Relaxed structures: P-43m Cu3NbSe4(110) on F-43m VFeSb(110)

1 cell of Cu3NbSe4(110) on 2 of VFeSb(110), with [001] along [001]; the film is strained by +2.1% and +2.1% in the plane and −1.2% along its normal. The learned potential PET-MAD placed the film on the substrate, for up to three pairs of terminations. DFT then relaxed up to 6 Å on each side of the interface, with the rest of the substrate held and the rest of the film rigid, and the same atoms of each slab alone.

The interface (18 Cu, 22 Fe, 6 Nb, 22 Sb, 24 Se and 22 V atoms), relaxed in r2SCAN+rVV10:
114
Lattice="0 5.7383 0 -8.1151 0 0 0 0 60.48" pbc="T T F"
Sb -4.058 2.68 7.769
Sb -0.001 2.68 7.769
Fe -6.086 4.205 8.195
Fe -2.029 4.205 8.195
V -4.059 5.588 8.193
V -0.002 5.588 8.193
V -6.086 2.849 9.894
V -2.029 2.849 9.894
Fe -4.059 1.352 9.974
Fe -0.002 1.352 9.974
Sb -6.088 5.712 10.105
Sb -2.03 5.712 10.105
Sb -4.059 2.826 11.994
Sb -0.002 2.826 11.994
Fe -6.089 4.268 12.107
Fe -2.031 4.268 12.107
V -4.057 5.696 12.09
V 0.001 5.696 12.09
Sb -6.086 0 14.07
Sb -2.029 0 14.07
Fe -4.058 1.435 14.07
Fe 0 1.435 14.07
V -6.086 2.869 14.07
V -2.029 2.869 14.07
V -4.058 0 16.099
V 0 0 16.099
Sb -4.058 2.869 16.099
Sb 0 2.869 16.099
Fe -6.086 4.304 16.099
Fe -2.029 4.304 16.099
Sb -6.086 0 18.127
Sb -2.029 0 18.127
Fe -4.058 1.435 18.127
Fe 0 1.435 18.127
V -6.086 2.869 18.127
V -2.029 2.869 18.127
V -4.058 0 20.156
V 0 0 20.156
Sb -4.058 2.869 20.156
Sb 0 2.869 20.156
Fe -6.086 4.304 20.156
Fe -2.029 4.304 20.156
Sb -6.086 0 22.185
Sb -2.029 0 22.185
Fe -4.058 1.435 22.185
Fe 0 1.435 22.185
V -6.086 2.869 22.185
V -2.029 2.869 22.185
Sb -4.057 2.852 24.232
Sb -0.004 2.853 24.233
Fe -6.09 4.295 24.218
Fe -2.028 4.292 24.179
V -8.105 5.723 24.183
V -4.059 5.721 24.195
Sb -6.108 5.735 26.228
Sb -1.989 5.737 26.158
Fe -8.096 1.44 26.289
Fe -4.062 1.39 26.268
V -2.047 2.844 26.283
V -6.087 2.867 26.285
Fe -2.075 4.252 28.106
V -4.008 5.655 28.142
Sb -8.091 2.849 28.339
Fe -6.089 4.487 28.346
V -0.02 5.723 28.314
Sb -4.127 2.79 28.367
Cu -5.941 0.868 29.606
Se -2.139 5.7 29.863
Cu -7.126 4.593 30.62
Nb -0.185 1.35 31.056
Se -6.062 2.56 31.313
Se -1.973 2.823 31.592
Se -0.008 5.364 32.839
Se -4.139 5.386 33.132
Cu -6.221 1.034 33.158
Cu -2.051 1.028 33.168
Nb -4.139 1.059 35.124
Se -6.134 2.485 35.126
Se -2.148 2.477 35.124
Cu -4.142 3.927 35.128
Cu -6.162 1.028 37.087
Cu -2.107 1.028 37.09
Se -4.136 5.371 37.115
Se -0.075 5.371 37.063
Nb -0.082 1.059 39.051
Se -6.205 2.477 39.052
Se -2.076 2.485 39.053
Cu -0.084 3.927 39.055
Cu -6.165 1.028 41.017
Cu -2.104 1.028 41.014
Se -4.133 5.371 40.99
Se -0.078 5.371 41.042
Nb -4.139 1.059 42.979
Se -6.134 2.485 42.98
Se -2.148 2.477 42.979
Cu -4.142 3.927 42.982
Cu -6.162 1.028 44.942
Cu -2.107 1.028 44.944
Se -0.075 5.371 44.917
Se -4.136 5.371 44.969
Nb -0.082 1.059 46.906
Se -6.205 2.477 46.906
Se -2.076 2.485 46.907
Cu -0.084 3.927 46.91
Cu -2.136 0.986 48.831
Se -4.179 5.389 48.849
Cu -6.184 1.071 48.892
Se -0.085 5.369 48.894
Se -2.093 2.488 50.741
Cu -4.107 3.918 50.798
Nb -4.152 1.054 50.856
Se -6.082 2.488 50.855
Cu -2.039 0.801 52.339
Se -3.916 5.283 52.806

The strained slab of P-43m Cu3NbSe4(110) alone (18 Cu, 6 Nb and 24 Se atoms), relaxed in r2SCAN+rVV10:
48
Lattice="0 5.7383 0 -8.1151 0 0 0 0 38.4" pbc="T T F"
Se -7.469 5.117 7.538
Se -1.966 2.272 9.095
Nb -8.05 0.921 9.274
Se -6.073 2.352 9.421
Cu -0.105 3.736 9.426
Cu -5.97 4.749 9.571
Cu -2.111 0.99 11.123
Se -4.094 5.196 11.158
Cu -6.205 0.87 11.292
Se -0.143 5.283 11.357
Nb -4.095 0.906 13.17
Se -6.089 2.333 13.171
Se -2.103 2.325 13.17
Cu -4.097 3.774 13.173
Cu -6.117 0.876 15.133
Cu -2.063 0.876 15.135
Se -0.03 5.219 15.108
Se -4.091 5.218 15.16
Nb -0.037 0.906 17.097
Se -6.161 2.325 17.097
Se -2.031 2.333 17.098
Cu -0.04 3.774 17.101
Se -4.088 5.219 19.036
Cu -6.12 0.876 19.062
Cu -2.06 0.876 19.06
Se -0.034 5.218 19.087
Nb -4.095 0.906 21.024
Se -6.089 2.333 21.026
Se -2.103 2.325 21.024
Cu -4.097 3.774 21.028
Cu -6.117 0.876 22.987
Cu -2.063 0.876 22.99
Se -4.091 5.218 23.015
Se -0.03 5.219 22.963
Nb -0.037 0.906 24.951
Se -6.161 2.325 24.952
Se -2.031 2.333 24.953
Cu -0.04 3.774 24.955
Cu -2.091 0.833 26.877
Cu -6.14 0.919 26.938
Se -4.134 5.237 26.894
Se -0.04 5.216 26.939
Se -2.049 2.336 28.786
Cu -4.063 3.765 28.843
Nb -4.107 0.901 28.901
Se -6.038 2.336 28.9
Cu -1.994 0.648 30.384
Se -3.872 5.13 30.852
